Relaxed crystal structures

CsBaAs (Pnma), relaxed in r2SCAN+rVV10:
{"group": "Pnma", "cell": {"a": 9.327, "b": 5.536, "c": 9.363}, "sites": [["Cs", "4c", 0.0109, 0.25, 0.6673], ["Ba", "4c", 0.1533, 0.25, 0.0849], ["As", "4c", 0.303, 0.25, 0.3993]]}

CsSrAs (Pnma), relaxed in r2SCAN+rVV10:
{"group": "Pnma", "cell": {"a": 9.37, "b": 5.367, "c": 8.789}, "sites": [["Cs", "4c", 0.0083, 0.25, 0.656], ["Sr", "4c", 0.1472, 0.25, 0.0796], ["As", "4c", 0.3137, 0.25, 0.3906]]}

CsRaSb (Pnma), relaxed in r2SCAN+rVV10:
{"group": "Pnma", "cell": {"a": 9.551, "b": 5.936, "c": 10.477}, "sites": [["Cs", "4c", 0.01, 0.25, 0.6805], ["Ra", "4c", 0.1571, 0.25, 0.0849], ["Sb", "4c", 0.2839, 0.25, 0.4032]]}

KSrSb (Pnma), relaxed in r2SCAN:
{"group": "Pnma", "cell": {"a": 9.002, "b": 5.471, "c": 9.77}, "sites": [["K", "4c", 0.0148, 0.25, 0.6756], ["Sr", "4c", 0.1524, 0.25, 0.0815], ["Sb", "4c", 0.2818, 0.25, 0.3988]]}
